Relaxed point defects in Y2Ge2O7 (P41212)

Each is one defect in a periodic cell, named by the atoms that it adds and removes. Nearby atoms may have rearranged, and its site needn't be the most stable one. Unless it was free, the lattice is the bulk crystal's, which may come from another functional.

Y in place of one O atom (Ge16O55Y17, charge -1), loosely relaxed in r2SCAN:
88
Lattice="6.8138 6.8138 0 -6.8138 6.8138 0 0 0 12.411" pbc="T T T"
O 1.883 8.979 0.028
Y -5.738 7.75 0.353
O 2.173 5.73 0.462
O -4.726 5.841 0.525
O -0.907 11.251 0.521
O -0.5 4.468 0.897
Y 4.322 5.764 1.3
Ge 0.682 5.751 1.391
O -0.5 7.034 1.352
Y -2.596 5.912 1.502
O 6.411 6.856 1.62
Ge 2.674 9.149 1.63
Ge -3.857 9.15 1.631
O -3.018 3.694 1.656
Y -0.775 9.289 1.695
Y -1.053 2.517 1.856
Ge 0.73 12.065 1.884
O 3.911 7.939 2.099
O -2.898 10.54 2.208
O 1.173 2.345 2.397
O -2.656 7.972 2.447
O 1.267 8.947 2.64
O 1.341 5.492 3.036
O -4.893 6.139 3.144
O 4.484 5.696 3.543
O -2.172 5.547 3.659
O -1.031 9.813 4.033
O -1.106 2.911 4.053
Ge -2.425 10.911 4.285
Ge -2.354 4.087 4.599
Y 4.448 7.597 4.561
Y -2.38 7.663 4.638
O 3.191 9.695 4.609
Y 1.056 2.536 4.727
Ge 1.038 6.143 4.663
O -0.21 7.363 4.75
O -3.618 9.664 4.655
O -0.158 0.531 4.77
Ge -5.605 6.234 4.76
Y 0.999 9.353 4.81
O 2.321 7.23 5.308
O 0.941 4.645 5.562
O -4.444 7.324 5.566
O 1.046 11.503 5.588
O 4.603 4.883 5.961
O -2.081 4.813 6.201
O 4.636 7.809 6.762
O -2.154 7.816 6.906
O 0.41 2.348 7.039
O 0.461 9.142 7.09
Ge -0.68 1.091 7.65
O 2.852 3.24 7.647
Ge 4.07 4.503 7.607
Y 2.537 7.82 7.6
O 2.872 9.999 7.745
Y 0.829 4.436 7.795
Ge -2.739 4.453 7.811
O 0.539 6.621 7.78
Y -4.255 7.902 7.761
Ge -0.649 7.907 7.771
Y 0.85 11.262 7.812
O -6.304 6.64 7.853
O 2.994 5.752 8.325
O -3.883 5.698 8.398
O -1.265 11.219 8.56
O -1.275 4.459 8.753
O -1.346 1.537 9.273
O -1.163 8.303 9.433
O 2.364 8.027 9.844
O 1.058 3.937 9.956
O -4.247 7.997 9.986
O 1.088 10.669 10.134
Y -4.351 5.804 10.621
Y 2.351 5.872 10.608
O -3.158 3.787 10.822
O 3.519 3.907 10.752
Ge 5.666 7.496 10.799
Ge 2.296 9.498 10.775
Y -1.144 10.852 10.846
Ge 2.149 2.748 10.945
O 0.191 6.234 10.935
O 0.295 13.303 10.933
Y -0.961 4.203 10.964
Ge -1.086 7.424 11.008
O 4.423 6.399 11.35
O -2.331 6.228 11.5
O -1.178 8.888 11.936
O -0.905 2.031 11.964

Y in place of one O atom (Ge16O55Y17, charge -3), loosely relaxed in r2SCAN:
88
Lattice="6.8138 6.8138 0 -6.8138 6.8138 0 0 0 12.411" pbc="T T T"
Y 0.868 0.938 0.111
O -4.592 5.759 0.323
O 2.103 5.777 0.537
O -0.616 4.593 0.87
O -0.347 11.344 1.124
O 5.88 7.299 1.288
Ge 0.603 5.812 1.403
Y -2.596 5.902 1.352
O -0.572 7.105 1.408
Ge -3.961 9.004 1.444
Y 4.205 5.806 1.509
O -3.097 3.685 1.641
Y -1.144 2.553 1.723
Ge 2.592 9.147 1.656
O -2.903 10.416 1.727
Y -0.931 9.273 1.803
Ge 0.829 12.531 1.886
O 1.115 2.442 2.277
O 3.662 7.93 2.385
O -2.81 7.911 2.468
O 1.134 9.081 2.593
O 1.271 5.511 3.035
O 1.388 11.64 3.448
O -2.37 5.535 3.606
O 4.321 5.526 3.867
O -1.139 2.919 3.993
O -1.114 9.801 4.132
Y 1.045 2.517 4.545
Y 4.431 7.638 4.55
O -0.163 0.408 4.556
Ge -2.383 4.08 4.57
Y -2.364 7.629 4.602
Ge 1.058 6.155 4.677
O -0.199 7.371 4.705
O -3.633 9.624 4.738
O 3.193 9.673 4.743
Ge -5.727 6.001 4.795
Y 0.995 9.458 4.798
Ge -2.385 10.867 4.824
O -4.454 7.139 5.295
O 2.33 7.242 5.316
O 0.991 4.628 5.519
O 0.964 11.438 5.865
O -2.03 4.771 6.171
O -2.008 11.354 6.48
O 0.492 2.322 6.741
O 4.684 7.785 6.774
O -2.148 7.76 6.858
O 0.477 9.117 7.116
Ge -0.581 1.163 7.578
O 0.569 6.572 7.645
Y -4.288 7.847 7.593
Y 2.557 7.787 7.589
O 2.809 3.178 7.701
O -6.268 6.64 7.676
Ge -0.629 7.844 7.723
Y 0.857 4.381 7.763
Ge -2.713 4.464 7.793
O 2.956 9.96 7.836
Y 0.82 11.227 7.972
Ge 4.069 4.326 8.198
O -3.9 5.69 8.322
O 2.996 5.756 8.399
O -1.241 4.678 8.704
O -1.121 11.386 8.879
O -0.707 1.968 9.139
O -1.152 8.266 9.366
O -4.352 7.999 9.809
O 2.274 8.074 9.795
O 1.173 4.116 9.976
O 3.736 3.786 10.128
O 1.168 10.726 10.276
Y -4.31 5.868 10.57
Ge 5.414 7.712 10.557
Ge 2.318 2.796 10.744
Y 2.505 5.963 10.711
O -3.067 3.842 10.751
Ge 2.405 9.521 10.769
Y -0.869 4.327 10.884
O 0.138 13.331 10.863
O 0.284 6.378 11.018
Ge -0.992 7.571 11.005
Y -0.999 11.17 11.11
O -2.283 6.397 11.43
O -0.76 2.285 11.785
O 4.375 5.734 11.802
O -1.066 9.053 11.947
O 2.119 8.797 12.384

Y in place of one O atom (Ge16O55Y17, charge +2, atomic moments summing to 0.8 μB), loosely relaxed in r2SCAN:
88
Lattice="6.8138 6.8138 0 -6.8138 6.8138 0 0 0 12.411" pbc="T T T"
Y -5.747 7.877 -0.001
O 1.999 8.812 -0.001
O 2.175 5.725 0.502
O -4.736 5.974 0.585
O -0.486 4.462 0.881
O -0.39 11.255 0.897
Ge 0.696 5.706 1.441
Y 4.227 5.823 1.41
Y -2.52 5.864 1.449
O -2.989 3.682 1.533
O -0.489 6.992 1.462
O 6.376 7.024 1.498
Ge -3.887 9.19 1.47
Ge 2.674 9.173 1.61
Y -0.82 9.157 1.748
O -2.761 10.502 1.707
Ge 0.663 12.426 1.662
Y -1.052 2.507 1.814
O 1.228 2.328 2.206
O 3.853 7.942 2.184
O -2.832 7.941 2.313
O 1.242 9.231 2.591
O 1.347 5.389 3.072
O 1.416 12.194 3.216
O 4.42 5.595 3.633
O -2.43 5.574 3.651
O -1.093 3.004 3.975
O -1.063 9.81 4.022
Y 4.393 7.646 4.529
O -0.196 0.546 4.614
Ge -2.38 4.107 4.602
O -0.216 7.345 4.628
Y -2.397 7.67 4.582
O -3.627 9.703 4.58
O 3.198 9.685 4.642
Ge -2.357 10.915 4.567
Y 1.043 2.569 4.689
Ge 1.036 6.12 4.68
Ge -5.759 6.148 4.816
Y 1 9.369 4.821
O 2.3 7.238 5.295
O -4.503 7.274 5.395
O 0.984 4.637 5.612
O 0.984 11.469 5.713
O -2.027 4.788 6.205
O 4.753 4.754 6.205
O 4.654 7.796 6.697
O -2.176 7.796 6.8
O 0.458 2.31 7.013
O 0.424 9.115 7.112
Ge -0.667 1.054 7.593
Y 2.553 7.814 7.587
Y -4.247 7.858 7.717
Ge -0.693 7.85 7.73
O 2.891 3.187 7.832
Ge -2.706 4.435 7.808
Y 0.857 4.416 7.828
Ge 4.102 4.457 7.843
O -6.268 6.618 7.796
O 0.531 6.598 7.782
O 2.872 10.012 7.771
Y 0.833 11.206 7.879
O -3.809 5.723 8.436
O 2.997 5.751 8.389
O -1.239 4.385 8.758
O -1.217 11.235 8.776
O 5.378 8.227 9.193
O -1.418 8.166 9.34
O 2.418 8.057 9.818
O 1.129 3.984 10.098
O -4.486 8.044 10.204
O 1.13 10.669 10.226
Y -4.306 5.766 10.599
O 3.689 4.055 10.705
Y 2.343 5.996 10.663
Ge 5.613 7.475 10.747
Ge 2.36 9.488 10.799
Ge 2.378 2.928 10.94
O -3.132 3.826 10.877
O 0.179 6.325 10.95
O 0.21 13.188 10.912
Y -0.949 4.293 10.96
Ge -1.106 7.509 10.97
Y -0.99 11.038 10.998
O -2.351 6.327 11.529
O 4.441 6.424 11.514
O -0.837 2.076 11.825
O -1.089 8.987 11.91

Y in place of one O atom (Ge16O55Y17, charge +4, atomic moments summing to 0.7 μB), loosely relaxed in r2SCAN:
88
Lattice="6.8138 6.8138 0 -6.8138 6.8138 0 0 0 12.411" pbc="T T T"
Y 1.303 1.351 0.094
O 2.187 5.786 0.578
O -4.674 6.152 0.582
O -0.247 11.252 0.811
O -0.454 4.453 0.887
Y -2.507 5.867 1.431
Y 4.282 5.902 1.389
O 6.417 7.074 1.406
O -3.021 3.695 1.512
Ge 0.698 5.698 1.499
O -0.488 6.98 1.515
Y -0.778 9.159 1.635
Ge 2.651 9.177 1.61
Ge 0.707 12.497 1.58
O -2.601 10.577 1.69
Y -1.095 2.506 1.808
Ge -3.882 9.436 2.118
O 3.85 7.972 2.216
O 1.123 2.269 2.336
O -2.835 7.953 2.266
O 1.228 9.216 2.601
O 1.311 5.297 3.128
O 1.395 12.217 3.163
O -2.439 5.548 3.643
O 4.464 5.644 3.641
O -1.154 2.993 4.008
O -1.126 9.717 4.018
O -3.756 9.777 4.037
Ge -2.382 10.898 4.413
Y -2.337 7.598 4.497
Ge -2.426 4.109 4.631
Y 4.371 7.679 4.577
O -0.233 0.555 4.652
Y 0.911 2.566 4.714
Ge -5.797 6.147 4.747
Ge 1.066 6.081 4.722
O -0.199 7.287 4.675
O 3.154 9.694 4.71
Y 0.965 9.357 4.815
O 2.306 7.221 5.324
O -4.511 7.291 5.311
O 1.059 4.597 5.673
O 0.909 11.495 5.689
O 4.445 4.456 6.146
O -2.026 4.792 6.231
O -2.227 7.883 6.7
O 4.649 7.698 6.785
O 0.49 2.3 7.052
O 0.387 9.136 7.111
Y -4.286 7.684 7.52
Y 2.505 7.793 7.606
Ge -0.666 1.057 7.664
O 0.446 6.624 7.707
Ge -0.764 7.888 7.676
Ge -2.743 4.413 7.819
Y 0.698 4.485 7.846
Ge 4.082 4.466 7.848
O -6.276 6.601 7.816
O 2.848 9.988 7.771
Y 0.837 11.195 7.878
O 3.001 3.015 8.249
O 2.862 5.633 8.377
O -3.842 5.714 8.434
O -1.295 4.396 8.79
O -1.25 11.265 8.761
O -1.33 1.476 9.281
O -1.547 8.09 9.277
O 2.423 8.024 9.823
Ge 2.651 2.966 10.038
O 1.135 3.895 10.099
O 1.138 10.663 10.208
O -4.423 8.107 10.473
Y -4.309 5.76 10.653
Y 2.356 6.003 10.769
O 0.188 6.284 10.842
Ge 5.733 7.507 10.829
Ge 2.351 9.464 10.798
O -3.148 3.812 10.901
O 3.682 4.038 10.905
Ge -1.097 7.477 10.899
Y -0.963 4.265 10.984
Y -0.941 11.083 11.022
O 0.319 13.24 10.977
O -2.309 6.295 11.522
O 4.506 6.445 11.511
O -0.993 8.969 11.808
O -0.706 2.117 11.876
O 1.999 8.774 12.408

Y in place of one O atom (Ge16O55Y17, charge -2, atomic moments summing to 0.8 μB), loosely relaxed in r2SCAN:
88
Lattice="6.8138 6.8138 0 -6.8138 6.8138 0 0 0 12.411" pbc="T T T"
Y 0.802 0.835 0.133
O -4.54 5.905 0.288
O 2.085 5.768 0.561
O -0.607 4.579 0.866
O -0.323 11.337 1.112
Y -2.594 5.891 1.321
Ge 0.594 5.795 1.447
O 5.894 7.287 1.394
Ge -4.019 9.143 1.385
Y 4.18 5.856 1.517
O -0.588 7.084 1.49
O -3.131 3.696 1.605
O -2.885 10.466 1.65
Y -1.182 2.561 1.706
Ge 2.566 9.151 1.651
Y -0.935 9.265 1.755
Ge 0.791 12.508 1.982
O 1.137 2.424 2.215
O -2.941 7.937 2.309
O 3.651 7.955 2.387
O 1.11 9.095 2.585
O 1.246 5.444 3.076
O 1.312 11.616 3.524
O -2.419 5.55 3.589
O 4.336 5.538 3.843
O -1.139 2.952 3.961
O -1.142 9.778 4.091
Y -2.381 7.647 4.525
O -0.161 0.426 4.588
Y 1.029 2.541 4.551
Ge -2.395 4.097 4.562
Y 4.429 7.649 4.56
Ge 1.05 6.146 4.709
O -0.209 7.361 4.705
O -3.65 9.639 4.686
O 3.189 9.681 4.734
Y 0.981 9.463 4.799
Ge -2.392 10.871 4.788
Ge -5.742 6.008 4.867
O -4.443 7.141 5.3
O 2.333 7.24 5.317
O 1.01 4.625 5.569
O 0.951 11.427 5.909
O -2.01 4.757 6.166
O -2.032 11.377 6.442
O 0.543 2.315 6.734
O -2.141 7.774 6.772
O 4.7 7.801 6.791
O 0.487 9.108 7.123
Ge -0.547 1.166 7.567
O 0.57 6.556 7.63
Y -4.253 7.834 7.588
Y 2.558 7.787 7.596
O -6.244 6.631 7.668
Ge -0.636 7.824 7.672
O 2.844 3.159 7.776
Y 0.875 4.363 7.804
Ge -2.69 4.456 7.789
O 2.965 9.964 7.857
Y 0.841 11.211 8.005
Ge 4.091 4.351 8.154
O -3.858 5.703 8.325
O 2.983 5.737 8.42
O -1.221 4.654 8.714
O -1.127 11.355 8.882
O -0.598 1.988 9.128
O -1.242 8.202 9.302
O 2.258 8.075 9.795
O -4.366 8.007 9.873
O 1.205 4.049 10.09
O 3.763 3.81 10.243
O 1.171 10.734 10.309
Ge 5.427 7.716 10.481
Y -4.277 5.855 10.571
Y 2.514 5.98 10.738
Ge 2.389 2.779 10.757
O -3.066 3.827 10.78
Ge 2.4 9.512 10.78
O 0.124 13.312 10.838
Y -0.872 4.315 10.901
Ge -0.979 7.559 10.945
O 0.298 6.367 10.974
Y -0.998 11.201 11.14
O -2.244 6.374 11.412
O -0.762 2.242 11.79
O 4.403 5.844 11.814
O -1.034 9.031 11.909
O 2.121 8.758 12.382

Y in place of one Ge atom (Ge15O56Y17, charge -1), loosely relaxed in r2SCAN:
88
Lattice="6.8138 6.8138 0 -6.8138 6.8138 0 0 0 12.411" pbc="T T T"
O -4.685 5.825 0.513
O 2.139 5.847 0.551
O -0.463 4.525 0.914
O -0.472 11.327 0.855
Y 4.239 5.815 1.383
Ge 0.648 12.594 1.438
Y -2.612 5.811 1.457
Ge 0.652 5.809 1.482
O 6.258 7.049 1.499
O -2.907 3.631 1.587
O -0.578 7.055 1.615
Ge -4.123 9.199 1.597
Ge 2.697 9.179 1.617
O -2.9 10.452 1.556
Y -0.894 2.416 1.668
Y -0.885 9.243 1.678
O -3.03 7.917 2.19
O 3.824 7.912 2.204
O 1.192 2.444 2.502
O 1.22 9.208 2.555
O 1.347 12.252 3.044
O 1.295 5.51 3.12
O 4.425 5.554 3.609
O -2.44 5.566 3.684
O -1.119 2.975 3.98
O -1.11 9.744 3.992
Y -2.477 7.689 4.488
Y 4.392 7.655 4.477
O -3.695 9.745 4.483
O -0.261 0.509 4.566
Ge -2.355 4.098 4.63
Ge -2.378 10.892 4.559
Y 0.976 2.518 4.733
Ge -5.818 6.107 4.663
O 3.189 9.706 4.69
Ge 1.029 6.095 4.783
Y 1.011 9.342 4.81
O -0.279 7.268 4.995
O -4.583 7.251 5.239
O 2.338 7.205 5.268
O 0.931 4.575 5.644
O 0.95 11.454 5.613
O 4.714 4.745 6.186
O -2.012 4.806 6.249
O -2.476 8.072 6.559
O 4.715 7.841 6.665
O 0.465 2.221 7.037
O 0.793 9.102 7.009
Y -0.666 7.638 7.555
Y 2.706 7.791 7.646
Y -4.301 7.858 7.604
Ge -0.673 0.98 7.667
O -6.333 6.494 7.734
O 2.851 3.286 7.903
Y 0.836 4.29 7.885
Ge 4.196 4.42 7.869
Ge -2.68 4.507 7.89
O 1.032 6.371 7.853
O 3.024 9.998 7.916
Y 0.96 11.129 7.857
O -3.841 5.763 8.405
O 3.551 5.876 8.625
O -1.114 10.834 8.693
O -1.194 4.576 8.807
O -1.294 1.439 9.282
O -1.665 7.919 9.41
O -4.557 8.09 9.832
O 2.427 8.09 9.865
O 1.1 3.917 10.214
O 1.137 10.712 10.211
Y -4.423 6.005 10.712
Y 2.381 5.998 10.678
Ge 2.354 2.754 10.763
O -3.155 3.972 10.826
Ge 2.394 9.574 10.782
O 3.633 3.948 10.854
Ge 5.75 7.527 10.906
Y -0.999 11.076 10.942
O 0.181 13.105 10.868
Y -0.988 4.322 11.037
O 0.197 6.336 11.026
Ge -1.132 7.496 11.002
O 4.477 6.426 11.527
O -2.359 6.357 11.663
O -0.992 2.193 11.852
O -0.975 9.012 11.884
O -4.76 8.865 12.378
O 2.057 8.892 12.398

Ge in place of one O atom (Ge17O55Y16, charge +2), loosely relaxed in r2SCAN:
88
Lattice="6.8138 6.8138 0 -6.8138 6.8138 0 0 0 12.411" pbc="T T T"
O -4.696 5.799 0.551
O 2.151 5.837 0.567
O -0.465 4.497 0.926
O -0.479 11.335 0.884
Ge 0.633 5.809 1.44
Y 4.247 5.823 1.417
O -2.907 3.604 1.525
Y -2.649 5.774 1.493
O -0.592 7.074 1.463
Ge 0.651 12.583 1.496
O 6.263 7.037 1.568
Ge 2.709 9.142 1.557
Ge -4.136 9.214 1.616
O -2.917 10.468 1.609
Y -0.875 2.398 1.719
Y -0.898 9.282 1.708
O -3.031 7.923 2.194
O 3.823 7.913 2.23
O 1.234 9.203 2.509
O 1.207 2.43 2.563
O 1.234 5.509 3.105
O 1.33 12.217 3.118
O 4.386 5.587 3.641
O -2.448 5.591 3.717
O -1.1 3.006 4.008
O -1.107 9.769 3.979
Y -2.543 7.741 4.405
Y 4.429 7.669 4.493
O -3.691 9.774 4.56
Ge -2.367 10.916 4.563
O -0.218 0.549 4.657
Ge -2.336 4.12 4.661
Ge -5.781 6.145 4.719
Ge 1.086 6.121 4.737
Y 1.068 9.498 4.702
O 3.227 9.709 4.747
Y 0.979 2.569 4.771
O -0.268 7.308 4.928
O 2.326 7.247 5.323
O -4.522 7.277 5.303
O 0.989 4.697 5.748
O 1.016 11.491 5.676
O -1.994 11.556 6.182
O -1.965 4.802 6.274
O -2.245 8.182 6.548
O 4.743 7.793 6.727
Ge -0.589 7.641 6.81
O 0.644 9.011 6.933
O 0.509 2.25 7.11
Y -4.194 7.8 7.614
Y 2.744 7.9 7.588
Ge -0.619 0.983 7.706
Ge 4.166 4.439 7.803
O -6.239 6.532 7.771
O 2.971 3.151 7.857
Y 1.073 4.203 7.912
Ge -2.648 4.545 7.897
O 3.036 10.03 7.884
Y 0.885 11.147 7.88
O 2.998 5.714 8.319
O -3.81 5.761 8.439
O -1.115 4.771 8.826
O -1.191 11.154 8.757
Ge -0.034 6.538 8.931
O -1.32 1.417 9.3
O -1.269 7.734 9.478
O 2.368 8.035 9.787
O -4.348 8.057 9.861
O 1.074 3.822 10.213
O 1.095 10.658 10.194
O -3.153 3.902 10.706
Y -4.436 5.962 10.737
Y 2.403 5.957 10.746
Ge 2.372 9.525 10.728
Ge 2.379 2.722 10.797
O 3.613 3.97 10.816
Ge 5.762 7.51 10.927
O 0.208 13.115 10.881
Y -1.007 11.116 10.99
Y -1.019 4.196 11.116
O 0.165 6.288 11.156
Ge -1.166 7.47 11.268
O 4.484 6.391 11.493
O -2.401 6.286 11.692
O -1.014 2.143 11.906
O -1.134 9.063 11.923
O 2.073 8.811 12.337
O 2.027 2.06 12.408

Ge in place of one O atom (Ge17O55Y16, charge +4), loosely relaxed in r2SCAN:
88
Lattice="6.8138 6.8138 0 -6.8138 6.8138 0 0 0 12.411" pbc="T T T"
O 2.019 8.829 -0.001
O 2.157 5.85 0.535
O -4.7 6.001 0.53
O -0.461 4.499 0.887
O -0.468 11.338 0.918
O -0.203 0.36 1.319
Y 4.203 5.819 1.384
Y -2.552 5.858 1.428
O -2.966 3.674 1.545
Ge 0.684 5.753 1.482
O -0.539 7.004 1.539
O -2.882 10.45 1.543
Ge 2.694 9.163 1.613
Ge 0.712 12.467 1.577
Y -0.838 9.163 1.681
Y -0.987 2.529 1.783
O 3.905 7.937 2.174
O -2.939 7.919 2.362
Ge -3.925 9.394 2.42
O 1.164 2.438 2.509
O 1.232 9.215 2.566
O 1.418 5.423 3.078
O 1.402 12.204 3.156
O -2.416 5.529 3.635
O 4.491 5.582 3.603
O -1.137 2.959 4.016
O -1.12 9.716 4.009
O -3.706 9.784 4.243
Y 4.379 7.661 4.536
Ge -2.312 10.916 4.522
O -0.234 0.516 4.626
Ge -2.412 4.081 4.608
Y -2.319 7.527 4.577
Ge 1.094 6.091 4.704
O -0.181 7.286 4.676
O 3.162 9.672 4.653
Y 0.883 2.529 4.822
Ge -5.779 6.13 4.751
Y 0.992 9.345 4.801
O 2.329 7.218 5.326
O -4.514 7.283 5.314
O 1.049 4.606 5.648
O 0.932 11.469 5.675
O 4.596 4.596 6.205
O -2.032 4.786 6.204
O 4.654 7.744 6.736
O -2.209 7.86 6.764
O 0.469 2.301 7.094
O 0.401 9.144 7.083
Y -4.287 7.697 7.587
Y 2.53 7.806 7.609
Ge -0.684 1.037 7.659
O 0.472 6.634 7.735
Ge -0.724 7.908 7.707
Ge -2.734 4.404 7.801
Y 0.716 4.495 7.835
O -6.299 6.58 7.783
O 2.859 9.977 7.754
Ge 4.103 4.502 7.889
Y 0.848 11.193 7.876
O 2.972 3.108 8.168
O -3.855 5.677 8.396
O 2.902 5.694 8.401
O -1.285 4.398 8.773
O -1.23 11.306 8.807
O -1.39 8.233 9.333
O 5.394 8.221 9.254
O 2.402 8.048 9.843
O -4.378 7.979 9.901
Ge 2.583 2.89 9.991
O 1.109 3.878 10.051
O 1.126 10.721 10.238
Y -4.284 5.828 10.628
Y 2.349 5.977 10.729
Ge 5.655 7.527 10.832
Ge 2.352 9.508 10.798
O -3.137 3.848 10.868
O 3.639 3.934 10.868
O 0.191 6.274 10.869
Ge -1.06 7.498 10.929
Y -0.954 4.262 10.98
Y -0.993 11.017 11.025
O -6.455 6.608 11.089
O 4.524 6.35 11.493
O -2.314 6.353 11.522
O -0.804 2.114 11.879
O -0.961 8.971 11.876
Ge 1.108 1.11 12.41

Ge in place of one O atom (Ge17O55Y16, charge +6), loosely relaxed in r2SCAN:
88
Lattice="6.8138 6.8138 0 -6.8138 6.8138 0 0 0 12.411" pbc="T T T"
O 2.195 5.853 0.601
O -4.731 6.339 0.562
O -0.485 4.524 0.894
O -0.302 11.336 0.865
O -0.252 0.352 1.334
O 1.422 2.31 1.331
Y -2.486 5.883 1.403
Y 4.264 5.864 1.384
O -2.689 10.497 1.436
O -2.977 3.691 1.47
Ge 0.702 5.74 1.506
O -0.488 7.017 1.529
Y -0.741 9.174 1.632
Ge 2.692 9.172 1.602
Ge 0.743 12.509 1.618
Y -1.022 2.562 1.757
Ge -3.811 9.375 2.098
O 3.93 7.979 2.178
O -2.835 7.925 2.255
O 1.265 9.251 2.595
O 1.285 5.268 3.127
O -5.323 5.4 3.157
O -2.4 5.533 3.606
O 4.422 5.57 3.674
O 2.887 2.986 3.875
O -1.078 3.014 3.958
O -1.223 9.687 4.013
O -0.176 0.601 4.425
Y -2.286 7.529 4.516
Y 4.387 7.679 4.53
Ge -2.485 10.837 4.466
Ge -2.383 4.104 4.605
O -0.152 7.323 4.64
Ge 1.089 6.095 4.714
Ge -5.78 6.176 4.716
O 3.195 9.69 4.68
Y 0.972 9.384 4.809
Y 0.881 2.599 4.908
O 2.344 7.219 5.313
O -4.511 7.316 5.318
O 1.008 4.642 5.704
O 0.797 11.553 5.678
O 3.997 4.003 6.204
O -2.012 4.815 6.2
O 4.74 7.61 6.732
O -2.17 7.828 6.706
O 0.503 2.303 7.089
O 0.408 9.16 7.093
Y -4.214 7.697 7.5
Y 2.571 7.786 7.598
Ge -0.637 1.035 7.693
Ge -0.715 7.906 7.695
O 2.88 10.008 7.725
Ge -2.709 4.433 7.8
O 0.511 6.662 7.765
Ge 4.027 4.33 7.943
Y 0.723 4.528 7.896
Y 0.871 11.202 7.879
O -6.211 6.64 7.986
O 2.876 5.591 8.396
O -3.798 5.737 8.449
O -3.826 9.703 8.534
O -1.24 11.238 8.733
O -1.278 4.411 8.796
O -1.413 1.493 9.253
O -1.535 8.112 9.284
O 2.441 8.079 9.813
O 1.115 3.98 10.157
O 1.166 10.741 10.232
Ge 2.564 3.002 10.312
Y -4.252 5.79 10.65
Y 2.362 6.073 10.778
Ge 5.697 7.557 10.791
Ge 2.362 9.506 10.807
O -3.121 3.838 10.94
O 0.206 6.325 10.874
Ge -1.069 7.517 10.901
O 3.688 4.125 10.972
Y -0.929 4.327 11
Y -0.946 11.074 11.023
O -6.461 6.56 11.074
O -4.501 8.235 11.078
O -2.287 6.329 11.509
O 4.523 6.515 11.546
O -0.472 2.084 11.845
O -0.958 9.008 11.811
Ge 1.049 1.05 12.409
O 1.995 8.804 12.409

Ge in place of one O atom (Ge17O55Y16, charge -2), loosely relaxed in r2SCAN:
88
Lattice="6.8138 6.8138 0 -6.8138 6.8138 0 0 0 12.411" pbc="T T T"
O 2.094 8.911 -0.001
O -4.651 5.251 0.451
O 2.168 5.788 0.492
O -0.47 4.51 0.877
O -0.508 11.327 0.87
Ge 0.713 12.578 1.342
Y -2.629 5.829 1.431
Ge 0.671 5.784 1.405
Y 4.231 5.798 1.448
O -0.541 7.048 1.455
O 6.233 6.968 1.626
Ge 2.751 9.218 1.632
Y -0.798 2.399 1.715
O -2.821 3.635 1.748
Ge -4.126 9.167 1.712
Y -0.882 9.238 1.715
O -2.882 10.446 1.747
O 3.8 7.9 2.265
O -2.903 7.927 2.374
O 1.245 9.288 2.55
O 1.256 2.592 2.781
O -5.331 5.595 2.983
O 1.431 5.608 3.021
O -2.35 5.575 3.659
O 4.368 5.591 3.69
O -1.071 9.814 4.02
O -1.101 2.925 4.056
Ge -2.353 4.085 4.577
Ge -5.744 6.136 4.631
O -0.192 7.37 4.644
Y -2.372 7.668 4.553
Y 4.433 7.675 4.552
Ge -2.359 10.913 4.601
O -0.21 0.514 4.678
Ge 1.073 6.158 4.668
O 3.187 9.695 4.664
Y 1.019 9.367 4.779
O -3.588 9.677 4.756
Y 1.012 2.547 4.869
O -4.482 7.229 5.279
O 2.326 7.258 5.336
O 0.971 4.685 5.602
O 1.001 11.477 5.586
O -2.05 4.769 6.2
O 4.803 4.809 6.202
O -2.129 7.785 6.805
O 4.665 7.818 6.83
O 0.417 2.333 7.126
O 0.443 9.141 7.072
Y -4.267 7.826 7.536
Y 2.551 7.834 7.629
O 2.865 3.227 7.653
O -6.301 6.605 7.728
Ge -0.656 7.887 7.74
O 2.882 10.002 7.744
Ge -0.675 1.075 7.784
Ge -2.728 4.463 7.825
Ge 4.1 4.457 7.806
O 0.555 6.622 7.762
Y 0.857 4.444 7.854
Y 0.863 11.247 7.861
O -3.887 5.714 8.352
O 3.001 5.744 8.389
O -1.239 4.463 8.744
O -1.222 11.181 8.717
O -1.197 1.494 9.437
O -1.208 8.241 9.387
O -4.222 8.07 9.624
O 2.481 8.059 9.858
O 1.116 3.912 10.031
O 1.089 10.611 10.144
Ge 2.355 2.689 10.693
O 3.633 3.934 10.661
O -3.178 3.993 10.664
Y 2.429 5.934 10.695
Y -4.414 6.018 10.695
Ge 2.407 9.563 10.777
O 0.158 13.039 10.78
O 0.238 6.271 10.947
Y -0.984 4.179 10.972
Ge -1.027 7.481 11.002
Y -1.015 11.041 10.959
Ge 5.777 7.528 11.076
O -2.3 6.338 11.528
O 4.52 6.305 11.538
O -1.028 8.977 11.916
O -1.568 2.163 11.965
Ge -5.33 8.292 12.403
